Relaxed surfaces of Na3Li3Sb2F12 (Ia-3d)

Miller indices refer to the conventional cell with roughly a = 13.1 Å. A slab's termination, or an adsorbate's site, needn't be the most stable one. Unless it was free, the lattice is the bulk crystal's, which may come from another functional.

A (110) slab (96 F, 24 Li, 24 Na and 16 Sb atoms), relaxed in r2SCAN+rVV10 with the first 84 atoms held:
160
Lattice="11.0625 0 0 -3.6875 10.4299 0 0 0 32.6164" pbc="T T F"
F 1.353 3.901 11.658
F 0.491 6.529 11.658
F 6.431 2.794 11.926
F 6.475 7.636 11.926
Na 2.766 0 12.213
Li 4.609 2.607 12.213
Na 6.453 5.215 12.213
Li -2.766 7.822 12.213
F 4.178 4.387 12.499
F 8.728 6.043 12.499
F 9.68 0.031 12.768
F 3.227 10.399 12.768
Na 8.297 1.956 13.342
Li 0.922 3.259 13.342
F -0.9 3.601 13.324
F 2.743 6.829 13.324
Li 0.922 7.171 13.342
Na 4.609 8.474 13.342
F 1.383 1.49 13.647
F 4.148 1.459 13.592
F 0.461 8.939 13.647
F -2.305 8.971 13.592
F 7.382 4.045 14.202
F 5.524 6.385 14.202
Sb 0 0 14.471
Sb 5.531 0 14.471
Sb -1.844 5.215 14.471
Sb 3.688 5.215 14.471
F 1.851 4.045 14.74
F -0.007 6.385 14.74
F 6.914 1.49 15.295
F 9.68 1.459 15.35
F 5.992 8.939 15.295
F 3.227 8.971 15.35
Na 2.766 1.956 15.6
Li 6.453 3.259 15.6
F 4.632 3.601 15.618
F 8.275 6.829 15.618
Li 6.453 7.171 15.6
Na -0.922 8.474 15.6
F 4.148 0.031 16.174
F -2.305 10.399 16.174
F -1.353 4.387 16.443
F 3.197 6.043 16.443
Na 8.297 0 16.729
Li -0.922 2.607 16.729
Na 0.922 5.215 16.729
Li 2.766 7.822 16.729
F 0.9 2.794 17.016
F 0.944 7.636 17.016
F 6.884 3.901 17.284
F 6.022 6.529 17.284
F 3.68 2.255 17.84
F -1.837 8.175 17.84
Li 4.609 0.652 17.858
Na 4.609 4.563 17.858
Na 8.297 5.867 17.858
Li -2.766 9.778 17.858
F 9.212 1.79 18.109
F 3.695 8.64 18.109
F 6.431 0.807 18.163
F 6.475 9.623 18.163
F 2.334 4.729 18.719
F -0.491 5.701 18.719
Sb 1.844 2.607 18.987
Sb 7.375 2.607 18.987
Sb 0 7.822 18.987
Sb 5.531 7.822 18.987
F 1.353 0.486 19.256
F 0.491 9.944 19.256
F 8.319 4.408 19.812
F 4.587 6.022 19.812
F 5.538 3.425 19.866
F 7.368 7.005 19.866
Na 10.141 0.652 20.116
F 0.007 2.96 20.134
Li -0.922 4.563 20.116
Li 2.766 5.867 20.116
F 1.837 7.47 20.134
Na 2.766 9.778 20.116
F 7.866 1.314 20.69
F 5.041 9.116 20.69
F 2.788 2.421 20.959
F -0.944 8.009 20.959
Li 10.062 2.088 7.522
Li 2.844 8.342 7.522
F 10.425 0.421 7.704
Na 0.922 5.215 7.735
F 2.481 10.009 7.704
F 0.179 3.289 7.955
F 1.665 7.14 7.955
Na 8.297 0 8.137
F 8.326 2.262 8.098
F 4.58 8.168 8.098
F 2.336 1.418 8.513
F -0.493 9.012 8.513
Na 4.482 0.568 8.622
Na -2.638 9.862 8.622
F 5.363 2.548 8.933
F 7.543 7.882 8.933
F 2.41 4.152 9.167
F -0.566 6.278 9.167
Li 4.201 3.797 9.463
Li 8.706 6.632 9.463
Sb 1.369 2.504 9.898
Sb 7.335 2.832 9.857
Sb 5.571 7.598 9.857
Sb 0.475 7.926 9.898
F 7.154 0.84 10.033
F 5.752 9.589 10.033
F 8.137 5.15 10.209
F 4.769 5.28 10.209
F 0.946 0.448 10.792
F 3.194 2.225 10.797
F -1.35 8.205 10.797
F 0.897 9.982 10.792
F 9.158 2.316 10.884
F 3.748 8.114 10.884
Li 10.095 0.546 11.054
Li 2.811 9.884 11.054
Na -0.917 4.733 11.233
Na 2.761 5.697 11.233
Na 6.453 5.215 21.246
Na 2.766 0 21.349
Li 4.55 2.797 21.372
Li 8.356 7.633 21.372
F -0.573 5.169 21.799
F 2.416 5.261 21.799
F 9.837 0.577 22.245
F 4.925 1.13 22.23
F -3.081 9.3 22.23
F 3.07 9.853 22.245
Na 0.99 3.314 22.255
Na 0.854 7.115 22.255
Li 8.5 1.987 22.448
Li 4.406 8.443 22.448
F 7.896 3.895 22.577
F 5.01 6.535 22.577
F 4.719 4.044 22.717
F 8.187 6.386 22.717
F 1.648 0.96 23.169
F -0.964 2.83 23.247
F 2.808 7.6 23.247
F 0.196 9.47 23.169
Sb -1.673 4.902 23.636
Sb 3.517 5.528 23.636
Sb 5.685 0.099 23.795
F 7.12 1.57 23.752
F 5.786 8.86 23.752
Sb 7.221 10.331 23.795
F 2.312 3.582 23.978
F -0.468 6.848 23.978
Li 2.906 1.962 24.081
Li -1.062 8.468 24.081
Na 6.188 3.519 24.447
Na 6.718 6.911 24.447
F 4.582 1.68 24.694
F -2.738 8.75 24.694
F 7.771 5.013 24.992
F 5.135 5.417 24.992

A (110) slab (96 F, 24 Li, 24 Na and 16 Sb atoms), relaxed in r2SCAN+rVV10 with the first 88 atoms held:
160
Lattice="11.0625 0 0 -3.6875 10.4299 0 0 0 32.8851" pbc="T T F"
F 7.382 4.045 11.658
F 5.524 6.385 11.658
Sb 0 0 11.926
Sb 5.531 0 11.926
Sb -1.844 5.215 11.926
Sb 3.688 5.215 11.926
F 1.851 4.045 12.195
F -0.007 6.385 12.195
F 6.914 1.49 12.751
F 9.68 1.459 12.805
F 5.992 8.939 12.751
F 3.227 8.971 12.805
Na 2.766 1.956 13.055
Li 6.453 3.259 13.055
F 4.632 3.601 13.074
F 8.275 6.829 13.074
Li 6.453 7.171 13.055
Na -0.922 8.474 13.055
F 4.148 0.031 13.629
F -2.305 10.399 13.629
F -1.353 4.387 13.898
F 3.197 6.043 13.898
Na 8.297 0 14.184
Li -0.922 2.607 14.184
Na 0.922 5.215 14.184
Li 2.766 7.822 14.184
F 0.9 2.794 14.471
F 0.944 7.636 14.471
F 6.884 3.901 14.74
F 6.022 6.529 14.74
Li 4.609 0.652 15.313
F 3.68 2.255 15.295
Na 4.609 4.563 15.313
Na 8.297 5.867 15.313
F -1.837 8.175 15.295
Li -2.766 9.778 15.313
F 6.431 0.807 15.618
F 9.212 1.79 15.564
F 3.695 8.64 15.564
F 6.475 9.623 15.618
F 2.334 4.729 16.174
F -0.491 5.701 16.174
Sb 1.844 2.607 16.443
Sb 7.375 2.607 16.443
Sb 0 7.822 16.443
Sb 5.531 7.822 16.443
F 1.353 0.486 16.711
F 0.491 9.944 16.711
F 5.538 3.425 17.321
F 8.319 4.408 17.267
F 4.587 6.022 17.267
F 7.368 7.005 17.321
Na 10.141 0.652 17.572
F 0.007 2.96 17.59
Li -0.922 4.563 17.572
Li 2.766 5.867 17.572
F 1.837 7.47 17.59
Na 2.766 9.778 17.572
F 7.866 1.314 18.145
F 5.041 9.116 18.145
F 2.788 2.421 18.414
F -0.944 8.009 18.414
Na 2.766 0 18.701
Li 4.609 2.607 18.701
Na 6.453 5.215 18.701
Li -2.766 7.822 18.701
F 5.041 0.828 18.987
F -3.197 9.602 18.987
F -0.461 5.184 19.256
F 2.305 5.246 19.256
F 10.118 1.614 19.812
Li 8.297 1.956 19.83
Na 0.922 3.259 19.83
Na 0.922 7.171 19.83
Li 4.609 8.474 19.83
F 2.788 8.816 19.812
F 7.836 3.725 20.134
F 5.07 3.756 20.08
F 5.07 6.705 20.134
F 7.836 6.674 20.08
F 1.837 1.17 20.69
F 0.007 9.26 20.69
Sb 0 0 20.959
Sb 5.531 0 20.959
Sb -1.844 5.215 20.959
Sb 3.688 5.215 20.959
F 7.368 1.17 21.227
F 5.538 9.26 21.227
F -0.239 3.392 7.232
Sb 1.631 2.688 7.39
Sb 5.48 8.04 7.476
F 7.481 8.651 7.562
F 6.202 6.19 7.95
F 0.781 1.086 8.022
F 5.115 10.039 7.968
F 3.172 1.927 8.47
F 3.78 7.612 8.492
Na -0.973 4.921 8.682
Li 6.957 10.197 8.79
Na 2.538 5.904 8.948
Li 6.908 0.558 8.951
F 1.477 3.742 9.047
F 0.448 6.409 9.199
F 5.149 0.228 9.286
F 6.678 2.471 9.337
Li 7.919 7.766 9.3
F 6.045 8.215 9.439
Li 4.853 2.101 9.534
Na 2.986 0.012 9.736
Na 6.406 4.783 9.678
F 4.159 4.476 9.869
F 8.472 6.047 9.921
F -2.639 9.397 10.024
F 10.049 0.737 10.276
F -0.923 3.667 10.636
F 3.723 10.409 10.62
Li 0.765 7.277 10.727
Li 0.881 3.241 10.837
Na 8.311 2.021 10.909
Na 4.435 8.357 10.946
F 2.62 6.886 10.986
F 0.16 8.97 11.222
F 1.301 1.538 11.35
F 4.195 1.606 11.289
F -0.543 6.753 21.535
F 2.352 6.821 21.596
F 2.004 3.755 21.663
F 4.464 1.671 21.899
Na 6.279 3.142 21.939
Na 6.467 7.236 21.976
Li -0.963 8.456 22.048
Li 2.609 2.062 22.158
F -2.767 8.882 22.249
F 5.567 5.194 22.266
F 8.206 5.952 22.609
F -0.796 4.182 22.861
F 10.316 0.832 22.964
F 2.315 9.691 23.016
Na 1.142 5.227 23.149
Na 4.562 9.998 23.207
F 7.889 3 23.446
Li 3.009 7.316 23.351
F 4.834 7.686 23.548
Li 9.763 2.551 23.585
F 3.305 5.443 23.599
F 2.292 1.194 23.686
F -0.367 8.957 23.838
Na 4.382 0.689 23.937
Li 5.065 5.773 23.934
Li 8.801 4.982 24.095
Na -2.817 10.136 24.203
F 5.624 2.397 24.393
F 1.328 7.142 24.415
F 8.046 0.976 24.935
F 6.959 4.824 24.917
F -1.063 6.301 24.863
F 9.324 3.436 25.323
Sb 7.324 2.825 25.41
Sb -0.213 7.903 25.496
F -2.083 8.607 25.653

A (100) slab (96 F, 24 Li, 24 Na and 16 Sb atoms), relaxed in r2SCAN+rVV10 with the first 60 atoms held:
160
Lattice="12.7739 0 0 0 12.7739 0 0 0 27.5939" pbc="T T F"
F 10.759 0.393 11.846
F 2.015 5.994 11.846
F 8.402 6.78 11.846
F 4.372 12.381 11.846
F 0.773 2.015 12.226
F 12.001 4.372 12.226
F 5.614 8.402 12.226
F 7.16 10.759 12.226
Sb 0 0 12.619
Sb 6.387 0 12.619
Na 3.193 1.597 12.619
Li 9.58 1.597 12.619
Li 3.193 4.79 12.619
Na 9.58 4.79 12.619
Sb 0 6.387 12.619
Sb 6.387 6.387 12.619
Na 3.193 7.984 12.619
Li 9.58 7.984 12.619
Li 3.193 11.177 12.619
Na 9.58 11.177 12.619
F 5.614 2.015 13.012
F 7.16 4.372 13.012
F 0.773 8.402 13.012
F 12.001 10.759 13.012
F 8.402 0.393 13.392
F 4.372 5.994 13.392
F 10.759 6.78 13.392
F 2.015 12.381 13.392
F 10.353 2.801 13.797
F 2.421 3.586 13.797
F 8.808 9.188 13.797
F 3.966 9.973 13.797
Na 0 3.193 14.216
Li 6.387 3.193 14.216
Li 0 9.58 14.216
Na 6.387 9.58 14.216
F 12.381 0.773 14.634
F 0.393 5.614 14.634
F 6.78 7.16 14.634
F 5.994 12.001 14.634
F 3.586 1.178 15.039
F 9.188 5.209 15.039
F 2.801 7.565 15.039
F 9.973 11.596 15.039
F 7.565 2.421 15.419
F 5.209 3.966 15.419
F 11.596 8.808 15.419
F 1.178 10.353 15.419
Na 1.597 0 15.812
Li 4.79 0 15.812
Na 7.984 0 15.812
Li 11.177 0 15.812
Sb 3.193 3.193 15.812
Sb 9.58 3.193 15.812
Li 1.597 6.387 15.812
Na 4.79 6.387 15.812
Li 7.984 6.387 15.812
Na 11.177 6.387 15.812
Sb 3.193 9.58 15.812
Sb 9.58 9.58 15.812
F 2.576 2.715 7.65
F 3.811 9.102 7.65
Na 0.429 2.959 8.112
Na 5.958 9.346 8.112
F 5.263 1.29 8.282
F 1.124 7.677 8.282
F 0.152 0.86 8.41
F 6.235 7.247 8.41
Li 6.854 1.692 8.803
F 3.589 5.106 8.772
Li 12.307 8.079 8.803
F 2.798 11.493 8.772
F 8.98 1.106 9.017
F 10.181 7.493 9.017
Li 1.56 0.065 9.196
F 7.517 3.383 9.237
F 12.311 4.746 9.19
Li 4.827 6.452 9.196
F 11.644 9.77 9.237
F 6.85 11.133 9.19
Sb 3.66 3.022 9.264
Sb 9.606 3.116 9.322
Sb 2.727 9.409 9.264
Sb 9.555 9.503 9.322
Na 1.657 5.927 9.466
Na 4.73 12.314 9.466
Na 11.293 0.081 9.581
Na 7.868 6.468 9.581
Li 11.162 5.982 9.743
Li 7.999 12.369 9.743
F 1.8 3.577 9.943
F 4.587 9.964 9.943
F 2.894 1.23 10.026
F 3.493 7.617 10.026
F 11.327 2.378 10.149
F 7.834 8.765 10.149
F 9.651 5.002 10.251
F 9.51 11.389 10.251
F 6.816 0.866 10.575
F 5.995 5.585 10.638
F 12.345 7.253 10.575
F 0.392 11.972 10.638
Li 0.095 3.292 10.909
Li 6.292 9.679 10.909
F 9.017 2.737 11.192
Na 6.252 3.323 11.186
F 10.144 9.124 11.192
Na 0.135 9.71 11.186
F 3.976 3.534 11.531
F 2.411 9.921 11.531
F 1.18 2.603 16.067
F 11.592 4.061 16.072
F 5.207 8.99 16.067
F 7.569 10.448 16.072
F 2.887 5.23 16.422
F 3.5 11.617 16.422
F 9.821 1.11 16.487
F 9.339 7.497 16.487
F 6.634 5.834 17.243
F 12.527 12.221 17.243
F 5.895 0.385 17.341
Li 12.73 3.334 17.311
F 0.492 6.772 17.341
Li 6.43 9.721 17.311
Na 6.346 3.335 17.705
F 8.593 3.717 17.673
Na 0.041 9.722 17.705
F 10.568 10.104 17.673
F 11.997 1.79 17.878
F 7.164 8.177 17.878
F 3.97 3.007 18.029
F 2.417 9.394 18.029
F 1.969 0.626 18.086
F 10.938 5.921 18.104
F 4.418 7.013 18.086
F 8.223 12.308 18.104
F 0.93 4.449 18.393
F 5.457 10.836 18.393
Na 3.275 5.008 18.714
Na 3.112 11.395 18.714
Li 3.398 1.522 18.765
Na 9.563 1.749 18.826
Li 2.989 7.909 18.765
Na 9.598 8.136 18.826
Li 9.605 4.745 18.892
Li 9.556 11.132 18.892
Sb 12.767 0.319 19.05
Sb 6.394 6.706 19.05
F 7.082 1.714 19.161
Sb 12.686 6.146 19.181
F 12.079 8.101 19.161
Sb 6.475 12.533 19.181
F 5.594 4.83 19.297
F 8.343 6.133 19.265
F 0.793 11.217 19.297
F 10.818 12.52 19.265
F 4.418 0.303 19.53
F 1.969 6.69 19.53
F 10.583 3.509 19.604
F 8.578 9.896 19.604

A (211) slab (96 F, 24 Li, 24 Na and 16 Sb atoms), relaxed in r2SCAN+rVV10 with the first 66 atoms held:
160
Lattice="11.0625 0 0 0 18.0651 0 0 0 25.7464" pbc="T T F"
F 9.68 3.638 10.825
F 4.148 5.395 10.825
F 6.914 3.692 10.856
F 1.383 5.341 10.856
F 4.587 12.402 10.98
F 10.118 14.696 10.98
F 9.212 0.879 11.156
F 3.68 8.154 11.156
Na 2.766 3.387 11.321
Na 8.297 5.645 11.321
Li 2.766 12.42 11.321
Li 8.297 14.678 11.321
F 3.68 1.147 11.621
F 9.212 7.885 11.621
F 8.319 11.004 11.787
F 2.788 16.093 11.787
Sb 1.844 0 11.973
Sb 7.375 0 11.973
Li 10.141 2.258 11.973
Li 4.609 6.774 11.973
Sb 1.844 9.033 11.973
Sb 7.375 9.033 11.973
Li 10.141 11.291 11.973
Li 4.609 15.807 11.973
F 0.9 1.972 12.16
F 6.431 7.061 12.16
F 5.538 10.18 12.325
F 0.007 16.918 12.325
Li 6.453 3.387 12.625
Li 0.922 5.645 12.625
Na 6.453 12.42 12.625
Na 0.922 14.678 12.625
F 0.007 9.911 12.791
F 5.538 17.186 12.791
F 4.632 3.369 12.966
F 10.163 5.664 12.966
F 2.305 12.724 13.09
F 10.602 12.67 13.121
F 5.07 14.427 13.121
F 7.836 14.373 13.09
F 6.884 1.703 13.266
F 1.353 7.33 13.266
F 1.851 4.248 13.411
F 7.382 4.785 13.411
F 9.709 2.545 13.752
F 4.178 6.488 13.752
F 2.788 9.857 13.774
F 8.319 17.241 13.774
Na 4.609 1.129 13.929
Na 10.141 7.903 13.929
Li 4.609 10.162 13.929
Li 10.141 16.936 13.929
F 2.334 0.269 14.095
F 7.866 8.764 14.095
F 5.07 11.846 14.549
F 10.602 15.252 14.549
Na 0.922 2.258 14.581
Sb 3.688 4.516 14.581
Sb 9.219 4.516 14.581
Na 6.453 6.774 14.581
Na 0.922 11.291 14.581
F 7.836 11.846 14.612
Sb 3.688 13.549 14.581
Sb 9.219 13.549 14.581
F 2.305 15.252 14.612
Na 6.453 15.807 14.581
F 1.023 11.753 7.815
F 6.554 15.344 7.815
Li 2.712 11.338 7.98
Li 8.243 15.76 7.98
F 10.17 2.615 8.51
F 4.639 6.418 8.51
F 3.181 9.66 8.477
F 8.713 17.437 8.477
F 3.538 12.826 8.691
F 9.069 14.272 8.691
Li 0.542 1.483 8.915
Li 6.074 7.549 8.915
F 6.104 11.362 9.038
F 0.573 15.736 9.038
Na 8.358 1.418 9.086
Na 2.827 7.614 9.086
Na 0.379 10.239 9.101
Na 5.911 16.858 9.101
F 9.418 9.431 9.249
F 3.887 17.667 9.249
Sb 5.5 13.336 9.259
Sb 11.031 13.762 9.259
Sb 11.017 4.436 9.464
Sb 5.485 4.597 9.464
Na 8.285 11.28 9.516
Na 2.753 15.818 9.516
F 1.313 2.923 9.748
F 6.844 6.11 9.748
F 4.233 2.961 9.752
F 9.764 6.071 9.752
F 0.86 0.151 9.998
Li 4.499 1.09 9.992
Li 10.03 7.943 9.992
F 6.391 8.881 9.998
F 6.391 0.796 10.062
F 0.86 8.236 10.062
Na 4.551 10.191 10.158
Na 10.082 16.907 10.158
F 10.344 12 10.276
F 4.813 15.098 10.276
F 7.101 13.324 10.64
F 1.569 13.773 10.64
F 2.153 10.793 10.82
F 7.685 16.305 10.82
Na 8.149 1.128 15.226
Na 2.618 7.904 15.226
F 2.911 2.729 15.397
F 8.442 6.303 15.397
F 4.955 9.122 15.444
Li 8.128 10.101 15.37
Li 2.597 16.996 15.37
F 10.486 17.976 15.444
F 7.938 3.34 15.696
F 2.407 5.693 15.696
F 5.81 1.508 15.806
F 0.279 7.525 15.806
F 10.588 12.717 15.934
F 5.057 14.38 15.934
F 9.792 9.513 15.979
F 4.261 17.585 15.979
F 2.238 12.684 16.132
F 7.77 14.414 16.132
F 1.424 9.837 16.278
Na 6.328 12.471 16.318
Na 0.797 14.626 16.318
F 6.955 17.26 16.278
F 5.191 4.526 16.392
F 10.722 4.507 16.392
F 0.706 1.625 16.716
F 6.238 7.408 16.716
F 6.914 10.295 16.728
F 1.383 16.803 16.728
Li 2.602 11.072 16.874
Li 8.134 16.025 16.874
Li 2.243 2.462 17.14
Li 6.817 3.778 17.073
Li 1.286 5.255 17.073
Li 7.775 6.571 17.14
F 4.355 10.976 17.25
F 9.886 16.121 17.25
F 9.006 0.762 17.301
F 3.475 8.271 17.301
Sb 5.423 0.461 17.398
Sb 10.955 8.572 17.398
Sb 5.302 9.113 17.427
Sb 10.833 17.985 17.427
F 3.704 1.493 17.736
F 9.235 7.54 17.736
F 2.213 4.001 18.012
F 7.744 5.031 18.012
F 6.12 2.325 18.154
F 0.588 6.707 18.154
Na 4.336 3.781 18.26
Na 9.868 5.251 18.26
